Relaxed structures from a DFT study of randomly placed Cl atoms on N sites in TaN (P-6m2); 11.8 per 100 lattice sites, or 24% of the N sites

They can include metastable forms, forms that only their symmetry keeps from distorting, and reference structures, such as a clean host or a free molecule. Many lattices were held, and may come from another functional. Learned potentials proposed many of the starting structures, and made any amorphous part.

A periodic cell (24 Cl, 78 N and 102 Ta atoms), relaxed in PBEsol with the lattice free:
204
Lattice="6.0323 -10.4235 3.0242 5.9553 -0.0338 -12.0613 10.4868 7.7877 6.0847" pbc="T T T"
N 7.38 0.908 -10.592
Ta 8.959 -0.017 -9.396
Ta 7.381 -2.567 -9.194
Ta 10.169 2.496 -9.182
Ta 10.562 -2.69 -9.076
Ta 5.896 0.011 -9.09
Ta 11.96 -10.328 -8.966
Ta 10.51 -7.817 -8.959
Ta 9.118 -5.284 -9.01
N 13.352 0.777 -7.717
Cl 11.817 3.516 -7.668
N 11.981 -1.833 -7.579
N 5.938 -1.674 -7.558
N 9.081 -6.964 -7.459
N 11.986 -6.947 -7.522
N 10.541 -4.38 -7.497
N 13.469 -4.413 -7.525
Cl 7.596 -4.246 -7.457
Cl 8.933 -1.7 -7.514
Cl 7.549 0.824 -7.521
Cl 10.369 0.75 -7.542
Ta 14.881 -0.084 -6.43
Ta 13.434 -7.752 -6.091
Ta 13.446 -2.725 -6.102
Ta 3.056 -0.01 -6.122
Ta 13.218 2.38 -6.12
Ta 10.53 -7.831 -6.007
Ta 12.013 -5.242 -6.021
Ta 10.551 -2.72 -5.954
Ta 16.589 -2.631 -5.982
Ta 11.981 -0.177 -6.009
Ta 9.131 -5.295 -5.942
Ta 14.894 -5.275 -5.924
Ta 5.932 -0.03 -5.933
Ta 16.497 1.922 -5.865
Ta 10.38 2.583 -5.877
Ta 14.813 5.408 -5.823
Ta 7.412 -2.597 -5.739
Ta 8.984 -0.077 -5.676
N 10.537 -9.547 -4.527
N 9.056 -6.979 -4.529
N 12.032 -6.972 -4.524
N 14.944 -6.944 -4.471
N 10.534 -4.381 -4.505
N 13.491 -4.373 -4.5
N 11.99 -1.856 -4.502
Cl 15.005 -1.691 -4.462
Cl 13.659 0.74 -4.477
N 4.507 0.859 -4.521
N 11.934 3.433 -4.499
Cl 14.991 3.377 -4.496
N 8.918 3.472 -4.508
N 16.388 6.148 -4.457
N 7.472 -4.386 -4.412
N 16.51 -4.298 -4.362
N 8.971 -1.853 -4.397
N 5.954 -1.748 -4.403
N 10.508 0.812 -4.403
N 7.443 0.858 -4.446
N 13.402 6.159 -4.391
N 18.021 -1.788 -4.254
N 19.55 0.785 -4.325
N 18.045 3.372 -4.32
N 19.421 -4.218 -4.161
N 16.655 0.72 -4.122
Ta 7.469 -7.79 -3.155
Ta 10.618 -7.878 -3.079
Ta 12.076 -5.289 -3.088
Ta 8.938 -5.201 -3.124
Ta 10.487 -2.579 -3.052
Ta 10.432 2.675 -3.074
Ta 12.05 5.149 -3.053
Ta 15.014 -5.216 -2.994
Ta 12.017 -0.179 -3.006
Ta 2.981 -0.148 -3.021
Ta 6.044 -0.074 -3.049
Ta 8.903 -0.108 -3.013
Ta 7.457 2.557 -3.04
Ta 14.945 5.407 -2.956
Ta 13.508 -7.757 -2.94
Ta 17.978 -5.133 -2.867
Ta 7.477 -2.682 -2.914
Ta 13.424 -2.721 -2.936
Ta 16.549 -2.682 -2.851
Ta 4.499 -2.549 -2.891
Ta 16.684 2.391 -2.911
Ta 13.207 2.522 -2.891
Ta 6.032 -5.279 -2.846
Ta 19.484 -2.577 -2.848
Ta 18.087 -0.068 -2.815
Ta 15.137 -0.014 -2.7
N 8.915 3.467 -1.604
Cl 8.977 -6.961 -1.5
N 12.04 -6.974 -1.516
Cl 10.495 -4.382 -1.501
N 13.493 -4.401 -1.512
N 16.482 -4.371 -1.452
N 8.97 -1.819 -1.492
N 11.991 -1.85 -1.513
Cl 4.475 0.844 -1.515
N 7.459 0.768 -1.54
Cl 10.475 0.855 -1.483
N 11.882 3.578 -1.549
N 13.474 6.102 -1.482
N 6.015 -6.969 -1.371
N 7.488 -4.386 -1.435
N 4.496 -4.345 -1.376
N 2.953 -1.757 -1.447
N 5.995 -1.788 -1.445
N 15.02 -1.816 -1.418
N 18.026 -1.758 -1.37
N 20.98 -1.726 -1.385
N 13.505 0.754 -1.437
Cl 15.014 3.414 -1.448
N 16.625 0.795 -1.337
Ta 14.919 -5.275 -0.087
Ta 7.519 2.489 -0.143
Ta 13.162 2.533 -0.12
Ta 10.418 2.873 -0.084
Ta 10.628 -7.781 -0.024
Ta 12.073 -5.288 0.032
Ta 7.468 -2.681 0.027
Ta 13.527 -2.683 0.012
Ta 4.506 -2.635 0.038
Ta 16.508 -2.544 0.003
Ta 12.178 -0.274 -0.037
Ta 8.802 -0.187 -0.042
Ta 2.875 -0.069 0.006
Ta 6.024 -0.092 0.019
Ta 15.103 -0.102 0.044
Ta 5.991 -5.229 0.081
Ta 10.49 -2.577 0.064
Ta 19.473 -2.594 0.088
Ta 18.073 -0.063 0.098
Ta 12.088 5.206 0.055
Ta 15.006 5.404 0.064
Ta 7.422 -7.783 0.205
Ta 8.91 -5.178 0.164
Ta 16.673 2.376 0.185
N 4.494 0.882 1.34
N 13.52 -4.369 1.436
N 7.473 0.766 1.403
Cl 10.498 0.82 1.351
N 8.938 3.422 1.356
N 11.961 3.486 1.445
N 10.462 6.111 1.41
N 12.01 -6.994 1.464
Cl 16.505 -4.384 1.475
N 10.479 -4.334 1.477
N 3.085 -1.781 1.492
N 6.006 -1.808 1.491
N 8.955 -1.82 1.483
N 12.023 -1.818 1.529
N 15.016 -1.774 1.53
N 17.997 -1.765 1.526
Cl 14.98 3.448 1.525
Cl 6.019 3.521 1.483
N 13.532 6.113 1.49
N 7.457 -9.551 1.576
N 6.011 -6.925 1.615
N 8.961 -6.943 1.557
N 7.464 -4.356 1.554
N 4.573 -4.348 1.574
N 16.525 0.786 1.584
Cl 13.532 0.855 1.647
Ta 8.932 5.186 2.676
Ta 12.06 -5.184 2.81
Ta 7.629 2.379 2.842
Ta 10.489 -2.591 2.944
Ta 6.013 -0.067 2.868
Ta 8.895 -0.131 2.949
Ta 10.459 2.63 2.883
Ta 12.052 5.251 2.867
Ta 10.404 -7.747 2.992
Ta 8.904 -5.262 2.978
Ta 14.88 -5.25 2.989
Ta 7.504 -2.667 3.003
Ta 13.491 -2.619 3.041
Ta 16.407 -2.6 3.042
Ta 7.493 -7.806 3.05
Ta 6.033 -5.217 3.072
Ta 11.845 -0.221 3.123
Ta 15.185 -0.156 3.131
Ta 13.434 2.833 3.176
N 10.372 0.889 4.242
N 13.441 -4.387 4.333
N 9.014 -1.859 4.412
N 8.93 -6.917 4.48
Cl 10.532 -4.415 4.524
N 12.027 -1.765 4.594
N 14.995 -1.775 4.595
Cl 18.019 -1.741 4.577
Cl 8.933 3.532 4.582
Cl 10.441 6.012 4.55
Cl 13.481 0.818 4.665
Cl 11.842 3.424 4.807
Ta 16.387 -2.587 6.099
Ta 12.334 -4.824 6.201
Ta 13.577 -2.545 6.199
Ta 15.078 -0.047 6.247
Ta 13.565 2.608 6.318
Ta 12.05 5.257 6.29
Ta 11.992 -0.175 6.352
N 15.027 -1.72 7.706

A periodic cell (24 Cl, 78 N and 102 Ta atoms), relaxed in PBEsol with the lattice free:
204
Lattice="-7.4537 7.7616 6.0154 -10.6489 -7.9136 -3.0778 1.483 -7.743 11.9966" pbc="T T T"
Cl -9.09 -6.954 -1.611
Ta -10.778 -8.089 -0.312
Ta -11.958 -5.012 -0.289
Ta -9.035 -5.013 -0.069
Ta -7.585 -2.656 -0.096
Ta -4.436 -2.67 -0.059
Ta -6.039 -5.191 0.026
Cl -9.15 -7.077 1.331
N -4.505 0.781 1.341
Cl -10.687 -9.629 1.444
Cl -12.13 -7.041 1.429
Cl -13.662 -4.662 1.421
N -10.542 -4.36 1.424
N -15.302 -2.031 1.397
Cl -12.294 -1.975 1.409
N -3.049 -1.785 1.438
Cl -1.626 0.951 1.356
N -6.018 -6.927 1.486
N -7.551 -4.345 1.472
N -4.507 -4.348 1.495
N -9.023 -1.837 1.545
Cl -6.011 -1.792 1.492
Ta -4.475 2.504 2.658
Ta -9.144 -10.645 2.924
Ta -7.444 -7.73 2.944
Ta -9.113 -5.21 2.911
Ta -5.951 -5.245 2.911
Ta -10.404 -2.768 2.949
Ta -1.603 -2.671 2.927
Ta -15.226 -0.407 2.908
Ta -7.539 2.59 2.863
Ta -13.938 -2.856 3.017
Ta -7.643 -2.585 3.014
Ta -3.208 -0.174 3.009
Ta -9.1 -0.11 3.03
Ta -5.914 0.05 3.039
Ta -12.035 -5.243 3.127
Ta -4.46 -2.685 3.083
Ta -11.955 0.339 3.08
Ta -10.577 -7.88 3.226
N -10.669 -9.761 4.41
Cl -7.543 -9.605 4.438
N -5.992 -6.96 4.414
N -8.934 -6.929 4.377
Cl -12.12 -1.763 4.415
N -12.22 -7.065 4.47
N -13.694 -4.487 4.522
N -10.587 -4.361 4.486
N -4.5 -4.375 4.453
N -1.547 -4.328 4.463
N -15.128 -1.899 4.542
N -9.081 -1.765 4.543
Cl -5.965 3.325 4.504
Cl -7.501 -4.386 4.55
N -3.062 -1.797 4.576
N -6.021 -1.73 4.563
Cl -7.564 0.844 4.573
N -10.482 0.876 4.615
N -8.952 3.432 4.572
N -11.932 3.456 4.585
N -4.539 0.717 4.718
N -13.42 0.915 4.669
Ta -10.504 -7.861 5.725
Ta -9.163 -10.656 5.848
Ta -4.594 -7.892 5.871
Ta -7.495 -7.735 5.94
Ta -9.298 -5.348 5.885
Ta -12.158 -5.219 5.882
Ta -3.001 -5.125 5.884
Ta -16.575 -2.804 5.889
Ta -15.164 -5.378 5.962
Ta -5.771 -5.357 5.959
Ta -13.68 -2.788 6.007
Ta -10.501 -2.665 6.025
Ta -1.611 -2.663 6.048
Ta -4.562 -2.631 6.013
Ta -7.547 -2.355 6.006
Ta -14.8 -0.207 5.954
Ta -8.995 5.135 5.991
Ta -9.127 -0.055 6.135
Ta -5.955 -0.077 6.131
Ta -3.084 -0.1 6.103
Ta -11.996 0.059 6.095
Ta -10.477 2.568 6.061
Ta -6.066 5.163 6.055
Ta -4.541 2.426 6.216
Ta -7.585 2.604 6.206
N -9.046 -6.994 7.242
N -9.124 -12.209 7.345
N -10.587 -4.348 7.348
Cl -10.664 -9.618 7.41
N -7.485 -9.601 7.391
Cl -12.18 -7.134 7.392
N -5.983 -6.981 7.402
Cl -3.037 -6.924 7.433
N -13.658 -4.482 7.382
Cl -7.488 -4.315 7.373
N -7.533 5.95 7.433
N -4.514 -9.506 7.512
N -1.572 -4.353 7.456
N -4.5 -4.333 7.479
N -15.038 -1.875 7.45
N -12.004 -1.765 7.469
N -3.089 -1.792 7.498
N -9.035 -1.732 7.552
N -6.053 -1.745 7.555
N -10.518 0.849 7.566
N -7.545 0.845 7.612
N -4.554 0.773 7.608
N -9.032 3.415 7.558
N -6.032 3.4 7.616
Ta -10.628 -12.916 8.728
Ta -7.586 -7.899 8.712
Ta -9.132 -5.291 8.731
Ta -12.042 -5.124 8.742
Ta -7.563 -12.922 8.787
Ta -12.399 -10.616 8.8
Ta -13.936 -8.068 8.846
Ta -15.212 -5.398 8.844
Ta -13.441 -2.663 8.819
Ta -8.884 -10.49 8.867
Ta -10.26 -7.62 8.872
Ta -0.087 -5.215 8.907
Ta -1.611 -2.666 8.891
Ta -10.522 -2.555 8.948
Ta -3.134 -0.097 8.943
Ta -6.008 -10.374 9
Ta -4.535 -7.896 8.972
Ta -1.478 -7.813 9.008
Ta -5.934 -5.149 8.957
Ta -3.058 -5.128 8.999
Ta -4.586 -2.623 8.973
Ta -11.979 -0.06 8.983
Ta -9.021 -0.01 9.024
Ta -6.066 -0.029 9.034
Ta -10.489 2.535 9.006
Ta -7.511 2.561 9.049
Ta -7.561 -2.546 9.081
N -9.009 -12.097 10.266
N -15.287 -7.104 10.342
Cl -10.701 -9.533 10.426
N -7.537 -9.544 10.386
Cl -12.251 -7.103 10.371
N -3.046 -6.93 10.427
N -0.073 -6.891 10.41
N -16.68 -4.557 10.367
N -4.56 -4.332 10.449
N -1.571 -4.329 10.393
N -3.141 -1.798 10.407
N -6.064 -12.071 10.494
N -4.516 -9.507 10.48
Cl -6.131 -6.961 10.465
Cl -10.523 -4.412 10.549
N -12.006 -1.807 10.457
N -9.028 -1.734 10.494
N -6.072 -1.74 10.478
N -10.491 0.817 10.45
N -7.528 0.847 10.484
N -4.593 0.812 10.465
N -6.003 3.406 10.494
Cl -13.547 -4.544 10.557
N -7.493 -4.269 10.58
Cl -8.94 -6.902 10.655
Ta -12.501 -10.671 11.776
Ta -14.013 -8.143 11.799
Ta -8.899 -10.444 11.896
Ta -1.621 -7.835 11.86
Ta -15.32 -5.459 11.911
Ta -3.055 -5.213 11.874
Ta -4.612 -2.64 11.916
Ta -8.937 -0.054 11.912
Ta -4.459 -7.736 11.959
Ta -6.024 -5.106 12.019
Ta -7.519 -2.581 12.003
Ta -6.08 -0.027 11.97
Ta -7.52 2.553 11.983
Ta -13.391 -2.667 12.135
Ta -10.464 -2.516 12.096
Ta -7.46 -7.875 12.244
Ta -8.883 -5.064 12.237
Ta -10.311 -7.569 12.434
Ta -11.788 -5.115 12.487
Cl -12.454 -7.193 13.259
N -15.264 -7.105 13.315
N -1.548 -4.313 13.252
N -3.16 -1.829 13.339
N -4.545 -4.341 13.365
N -6.073 -1.741 13.437
N -7.546 0.836 13.446
N -5.961 -6.902 13.51
N -8.967 -1.697 13.517
N -7.464 -4.228 13.558
N -8.881 -6.75 13.717
N -13.391 -4.305 13.696
N -10.365 -4.181 13.7
Ta -4.615 -2.607 14.876
Ta -6.097 -0.032 14.924
Ta -7.499 -2.581 15
Ta -8.936 -5.097 15.131
Ta -10.45 -2.557 15.056
Ta -11.945 -5.046 15.172
N -8.974 -1.753 16.483
N -6.056 -1.766 16.465
Ta -6.03 -0.076 17.806
